Relaxed structures: amorphous B80N20 at 1.775 g/cm³

A learned potential made each cell by melting and quenching, and DFT then relaxed it at 0 K.

A cell of the glass, at a fixed density (B80N20), relaxed in r2SCAN+rVV10:
100
Lattice="10.2316 0 0 0 10.2316 0 0 0 10.2316" pbc="T T T"
B 2.404 5.623 0.103
B 9.757 0.605 0.189
B 5.574 4.438 0.279
B 3.811 4.663 0.346
N 5.918 7.859 0.295
B 6.365 9.212 0.335
N 8.462 0.761 0.492
B 2.669 9.034 0.79
B 4.228 2.856 1.168
B 5.049 5.64 1.282
B 1.442 6.071 1.381
B 5.57 7.172 1.543
B 2.009 7.672 1.565
N 6.604 9.818 1.636
B 7.674 0.54 1.763
B 3.032 0.047 1.924
B 0.305 7.263 1.867
B 4.746 4.254 1.987
B 1.806 1.238 2.22
B 3.463 1.677 2.307
B 0.34 5.781 2.673
B 4.512 2.923 2.868
N 5.708 7.783 2.87
B 1.111 8.416 2.922
B 6.163 9.162 2.885
N 7.971 1.118 3.034
B 1.64 9.988 3.018
B 1.756 6.781 3.11
B 0.615 1.196 3.247
B 9.583 3.392 3.257
N 10.201 4.543 3.398
B 9.189 1.839 3.498
B 10.223 7.31 3.486
B 3.187 0.458 3.583
B 4.951 4.437 3.713
B 3.566 2.283 4.092
N 6.272 9.889 4.138
B 7.108 0.81 4.165
B 5.613 7.101 4.195
B 2.136 5.796 4.475
B 0.797 4.334 4.704
B 0.086 1.462 4.827
B 3.548 5.039 4.827
B 5.412 5.508 4.845
N 3.626 0.972 4.86
B 2.654 3.51 4.867
B 9.605 7.506 4.971
B 1.174 2.791 5.255
N 5.809 7.864 5.429
B 6.05 9.257 5.433
N 7.324 1.511 5.45
B 8.744 1.497 5.504
B 1.002 5.581 5.899
B 3.251 0.889 6.196
B 2.748 5.932 6.17
B 9.153 7.999 6.34
B 9.903 0.718 6.351
B 3.433 4.303 6.414
N 5.68 5.647 6.381
B 0.172 6.947 6.496
B 6.495 1.138 6.646
B 2.223 3.03 6.643
B 0.578 3.776 6.569
B 5.869 7.081 6.661
N 6.132 9.98 6.715
B 9.795 9.377 6.924
B 1.891 4.724 7.235
B 4.872 4.806 7.223
B 9.319 1.876 7.442
N 9.664 3.27 7.398
B 2.82 7.127 7.403
B 2.556 0.079 7.494
B 0.707 0.26 7.575
B 3.075 1.828 7.674
N 5.949 2.143 7.652
B 2.497 8.621 7.868
B 1.13 7.291 7.971
B 9.6 7.715 7.994
N 6.026 7.813 7.955
B 6.212 9.248 7.966
B 4.637 2.37 8.201
N 8.161 1.437 8.253
B 7.176 2.533 8.299
B 9.001 4.081 8.381
B 0.73 5.559 8.546
B 0.591 8.958 8.45
B 1.881 1.082 8.602
B 2.206 6.061 8.659
N 7.646 3.778 8.807
N 9.611 5.287 8.832
B 8.719 6.463 8.845
B 4.927 4.4 8.938
B 7.767 0.56 9.335
N 7.356 6.185 9.252
B 6.348 7.245 9.254
N 6.696 9.861 9.276
B 0.748 0.226 9.444
B 6.875 4.839 9.383
B 2.153 9.466 9.411
B 4.451 3.094 9.824

A cell of the glass, at a fixed density (B80N20), relaxed in r2SCAN+rVV10:
100
Lattice="10.2316 0 0 0 10.2316 0 0 0 10.2316" pbc="T T T"
B 9.698 2.96 0.234
B 0.854 1.434 0.302
B 8.826 0.065 1.139
B 5.128 5.107 1.248
B 5.83 6.536 1.318
B 6.823 7.723 1.314
B 4.704 1.235 1.443
B 0.26 0.35 1.602
B 1.765 1.573 1.592
B 3.821 4.215 1.624
B 9.029 3.109 1.758
B 8.105 8.773 1.751
B 6.022 0.544 1.877
B 10.076 6.059 1.852
B 1.551 6.178 1.933
B 0.58 7.479 1.908
B 2.282 4.678 1.99
B 6.486 9.132 2.117
B 2.136 7.82 2.154
B 5.263 7.905 2.17
B 8.948 1.37 2.294
B 3.328 1.515 2.269
B 2.432 3.056 2.27
B 7.613 0.152 2.364
B 6.456 5.202 2.362
B 9.148 7.537 2.402
B 0.903 9.155 2.39
B 4.874 9.576 2.362
B 5.243 3.966 2.452
B 3.614 8.419 2.491
B 7.93 4.306 2.608
B 9.668 4.519 2.556
B 8.593 5.915 2.665
B 3.848 3.213 3.065
B 3.419 10.136 3.06
B 4.824 0.83 3.298
B 2.276 8.982 3.47
B 6.533 4.015 3.578
B 9.164 2.11 3.82
B 5.284 2.871 3.789
B 8.304 0.605 3.884
B 8.945 5.043 4.148
B 9.121 6.759 4.092
B 9.837 3.611 4.173
B 8.054 3.508 4.289
B 0.879 9.256 4.33
B 9.762 8.162 4.512
B 5.811 1.352 4.59
B 9.469 9.745 4.671
B 0.269 2.254 4.859
B 6.509 2.964 4.964
B 0.715 0.555 5.12
B 7.439 1.427 5.209
B 9.158 1.065 5.345
B 4.456 1.051 6.205
N 3.114 1.578 6.192
B 6.093 1.81 6.211
B 0.444 1.599 6.362
B 1.921 0.705 6.647
B 5.779 3.408 6.616
B 3.193 2.898 6.742
N 4.377 3.742 6.72
N 5.294 6.036 6.836
N 4.594 10.057 6.85
B 4.199 5.118 7.008
B 5.018 7.393 7.057
N 3.681 7.861 7.124
N 6.814 4.204 7.247
B 3.447 9.245 7.165
B 6.581 5.588 7.255
N 6.044 8.266 7.501
B 5.772 9.626 7.517
N 2.151 9.784 7.517
N 2.094 3.303 7.595
N 2.997 5.567 7.608
B 6.895 1.525 7.687
B 0.975 2.437 7.736
B 2.769 6.958 7.71
N 7.555 6.438 7.849
B 7.931 3.717 7.981
B 7.218 7.775 8.09
B 2.089 4.621 8.161
N 6.622 0.275 8.264
N 7.87 2.345 8.357
N 1.671 7.472 8.43
B 1.347 8.884 8.36
N 8.975 4.549 8.477
B 8.724 5.944 8.468
B 0.779 6.464 8.939
N 8.02 8.622 8.909
N 1.075 5.062 9.062
N 9.649 6.854 9.07
B 9.377 8.234 9.1
N 0.189 9.24 9.148
B 7.669 9.963 9.06
B 10.158 4.157 9.229
B 0.309 2.358 9.286
B 8.609 1.961 9.501
N 8.534 0.558 9.913
B 10.098 0.133 9.967

A cell of the glass, at a fixed density (B80N20), relaxed in r2SCAN+rVV10:
100
Lattice="10.2316 0 0 0 10.2316 0 0 0 10.2316" pbc="T T T"
B 0.312 0.452 0.085
B 10.059 4.531 0.085
B 1.231 5.671 0.148
B 8.167 5.113 0.527
B 6.104 6.663 0.457
N 3.104 0.094 0.599
N 5.308 5.374 0.593
N 7.555 6.457 0.65
B 7.29 3.451 0.748
B 4.325 9.587 0.67
N 0.775 9.82 1.16
B 5.917 4.371 1.484
B 2.026 6.304 1.504
B 8.184 7.481 1.463
B 9.546 4.752 1.63
N 9.614 7.657 1.564
B 2.126 9.918 1.592
B 0.239 6.455 1.711
B 5.935 8.166 1.687
N 4.759 8.947 1.885
B 9.974 9.04 1.854
B 8.115 4.042 2.042
N 7.252 8.382 2.171
B 3.028 6.058 2.802
N 2.623 9.666 2.925
N 9.203 9.732 2.857
B 6.826 3.872 2.958
B 5.19 4.025 3.045
B 1.401 6.057 3.084
B 4.047 9.376 3.061
B 7.801 9.412 3.09
B 10.06 5.338 3.18
B 4.022 5.12 3.575
B 9.816 0.505 3.665
B 2.177 0.166 4.109
N 0.913 0.776 4.218
N 7.143 10.128 4.168
B 6.121 3.195 4.318
B 2.639 5.911 4.434
N 4.595 9.703 4.358
N 9.084 1.421 4.505
B 0.743 5.387 4.551
B 7.707 1.176 4.692
B 4.979 4.401 4.669
B 9.279 5.961 4.658
B 5.9 9.914 4.896
B 3.563 0.255 5.048
B 7.753 6.43 5.14
B 0.139 1.574 5.19
B 6.674 2.142 5.605
B 9.017 7.385 5.668
B 6.265 6.593 5.762
B 5.707 3.507 5.95
B 1.736 5.541 5.946
B 3.081 6.727 5.905
N 4.035 1.01 6.144
B 0.075 6.351 6.087
B 5.353 5.179 6.229
B 5.504 1.042 6.306
B 4.694 6.841 6.433
N 0.453 2.207 6.467
B 8.731 5.624 6.652
B 7.704 7.185 6.731
B 6.073 9.59 6.723
B 7.814 2.543 6.967
B 1.752 6.914 7.011
B 6.019 7.906 6.961
B 3.18 1.336 7.244
B 1.731 2.216 7.171
B 9.559 2.72 7.268
B 9.315 7.162 7.349
B 5.357 4.026 7.532
B 8.46 4.127 7.562
B 2.253 5.114 7.617
N 5.985 0.518 7.692
B 4.501 5.528 7.706
B 6.869 3.418 8.162
B 4.865 7.131 8.217
B 0.445 7.643 8.161
B 7.045 1.612 8.25
B 2.225 3.542 8.308
B 1.894 8.117 8.33
B 3.765 4.278 8.523
N 3.646 0.894 8.573
B 4.895 0.191 8.694
B 9.755 3.648 8.764
B 1.695 6.365 8.817
B 0.955 2.572 8.945
B 0.976 4.567 8.997
B 3.251 7.458 9.026
B 8.247 1.086 9.32
B 8.093 3.961 9.404
B 5.423 8.002 9.506
N 1.303 1.328 9.613
B 2.685 0.801 9.657
B 7.032 2.575 9.656
N 5.166 9.424 9.711
N 9.18 0.508 9.969
B 4.157 5.216 10.005
B 2.827 6.294 10.224

A cell of the glass, at a fixed density (B80N20), relaxed in r2SCAN+rVV10:
100
Lattice="10.2316 0 0 0 10.2316 0 0 0 10.2316" pbc="T T T"
N 9.337 8.911 0.077
B 8.811 4.314 0.302
B 8.066 8.454 0.347
B 5.472 3.484 0.675
B 0.404 3.936 0.786
B 5.868 5.355 0.803
N 5.294 8.42 0.814
B 3.851 8.672 0.874
N 1.205 9.393 0.965
B 4.309 4.703 1.087
B 10.069 9.592 1.09
B 9.574 4.686 1.791
N 7.586 8.766 1.81
B 6.105 8.839 1.888
N 3.373 9.538 1.922
B 2.044 10.03 1.883
B 6.771 5.97 2.043
N 9.566 0.108 2.208
B 4.905 2.842 2.191
B 0.84 4.202 2.31
B 4.32 0.178 2.508
N 4.081 1.584 2.462
B 8.362 5.566 2.598
B 7.709 7.286 2.586
B 8.277 9.956 2.579
N 1.605 0.944 2.668
B 2.668 1.939 2.686
B 3.912 4.424 2.802
B 0.176 1.077 2.946
B 2.287 3.544 2.879
N 5.504 9.574 3.082
B 6.716 4.892 3.324
N 7.663 0.474 3.637
B 5.409 3.83 3.687
B 6.537 6.598 3.694
B 6.299 0.323 3.914
N 9.686 1.965 3.921
B 1.083 4.238 3.99
B 8.508 6.852 4.003
B 2.743 4.416 4.196
B 8.349 1.565 4.339
B 5.007 8.613 4.255
B 7.866 5.326 4.363
N 5.413 7.278 4.379
B 9.953 3.284 4.483
B 4.273 4.914 4.495
N 5.561 1.034 4.863
B 1.594 5.414 5.139
B 4.419 6.459 5.109
B 5.868 2.39 5.314
B 4.577 3.515 5.318
N 4.252 9.247 5.281
B 9.34 7.563 5.403
B 8.741 4.193 5.506
B 0.129 4.679 5.457
B 8.898 5.927 5.541
B 4.552 0.374 5.608
B 7.648 2.472 5.619
N 3.513 7.048 6.046
B 2.058 6.673 6.128
B 3.819 8.411 6.377
B 0.668 7.865 6.454
B 9.328 8.792 6.493
N 3.986 1.038 6.742
B 1.278 4.98 6.815
B 4.246 2.504 6.851
B 8.031 3.605 6.94
B 8.394 7.197 6.881
B 8.094 1.466 7.025
B 6.673 2.456 7.023
B 9.339 0.212 7.069
B 0.927 6.495 7.543
B 3.316 0.178 7.739
N 3.644 8.951 7.699
B 0.375 9.19 7.698
B 0.527 0.7 7.819
B 9.79 7.571 7.898
B 1.863 3.767 8.034
B 9.38 1.579 8.175
B 3.53 3.357 8.191
B 6.963 3.735 8.176
B 7.72 7.395 8.29
B 2.052 0.966 8.465
B 8.045 2.478 8.501
B 0.915 5.118 8.477
B 0.962 2.144 8.644
B 3.752 7.996 8.807
N 4.821 7.003 8.984
B 0.382 6.623 9.192
B 0.096 8.331 9.306
B 0.792 3.728 9.409
B 4.319 4.012 9.546
B 6.033 4.356 9.539
N 7.242 7.754 9.576
B 4.821 5.677 9.705
B 7.522 3.558 9.821
B 10.012 5.177 9.821
B 5.795 7.627 9.884
N 3 8.284 10.016
B 1.616 8.583 10.088

A cell of the glass, at a fixed density (B80N20), relaxed in r2SCAN+rVV10:
100
Lattice="10.2316 0 0 0 10.2316 0 0 0 10.2316" pbc="T T T"
B 6.251 4.352 0.039
B 3.838 2.431 0.439
B 0.768 5.496 0.39
B 2.2 4.766 0.713
B 7.282 7.034 0.744
B 2.825 8.918 0.804
N 8.451 7.892 0.869
B 4.869 7.491 0.954
B 0.493 9.549 1.045
N 1.858 9.814 1.425
N 3.988 8.507 1.513
B 5.885 3.805 1.582
N 6.145 7.345 1.621
B 4.626 2.672 1.886
B 1.348 5.573 1.998
B 8.56 8.736 2.034
N 9.669 9.673 2.05
B 3.018 5.084 2.258
B 4.48 4.314 2.541
B 6.196 2.462 2.676
B 2.089 0.045 2.752
B 6.316 7.969 2.906
B 4.134 8.913 2.872
B 9.876 0.295 3.193
N 7.631 8.544 3.173
B 6.024 4.174 3.317
B 7.278 1.588 3.536
B 2.113 5.685 3.479
B 0.507 5.788 3.509
N 3.28 9.906 3.453
N 1.022 0.645 3.552
B 4.646 2.932 3.559
N 5.108 8.296 3.732
B 8.532 0.666 4.139
B 7.748 9.33 4.365
B 7.12 4.302 4.5
B 6.233 2.683 4.662
B 9.918 5.318 4.794
B 1.403 0.93 4.904
B 1.374 5.566 4.938
B 3.118 9.979 4.885
B 4.413 2.323 5.031
B 8.667 4.358 5.14
B 4.628 8.126 5.085
B 7.461 1.362 5.256
B 9.2 1.459 5.546
B 2.999 1.443 5.595
N 7.074 9.057 5.624
N 3.394 8.808 5.658
B 7.416 3.703 6.016
N 5.353 7.276 5.99
B 1.616 2.076 6.13
B 6.851 0.111 6.279
B 0.35 0.692 6.271
B 9.007 2.934 6.255
B 6.671 7.743 6.292
B 0.879 5.029 6.351
B 4.946 2.108 6.53
B 0.586 3.357 6.499
B 4.595 6.57 7.022
B 2.786 8.345 6.951
B 0.316 9.377 7.05
B 5.462 0.695 7.268
B 9.354 1.391 7.355
N 7.432 7.113 7.361
B 6.742 4.242 7.453
N 9.181 9.021 7.457
B 2.493 1.476 7.553
B 0.851 1.844 7.6
B 5.229 3.436 7.593
N 1.475 8.707 7.583
B 8.429 0.001 7.679
B 5.209 5.179 7.687
N 3.526 7.331 7.669
B 9.819 2.995 7.83
B 8.673 7.661 7.836
B 0.583 4.586 8.025
B 6.764 0.112 8.083
B 6.847 5.913 8.145
B 3.884 0.927 8.193
B 9.264 4.283 8.726
B 5.28 0.135 8.85
B 3.679 2.533 8.95
B 6.411 3.184 8.941
N 9.407 7.033 8.928
B 6.249 1.531 8.983
B 7.629 4.479 9.038
B 4.754 4.091 9.095
B 3.531 7.463 9.116
B 1.391 8.668 9.055
B 9.904 5.769 9.33
B 1.633 4.632 9.415
B 5.354 5.76 9.399
B 4.628 1.322 9.708
N 2.606 8.381 9.733
B 3.053 3.702 9.862
B 6.992 5.826 9.862
N 4.526 6.847 9.944
B 9.435 7.995 10.033
N 0.249 8.966 9.984
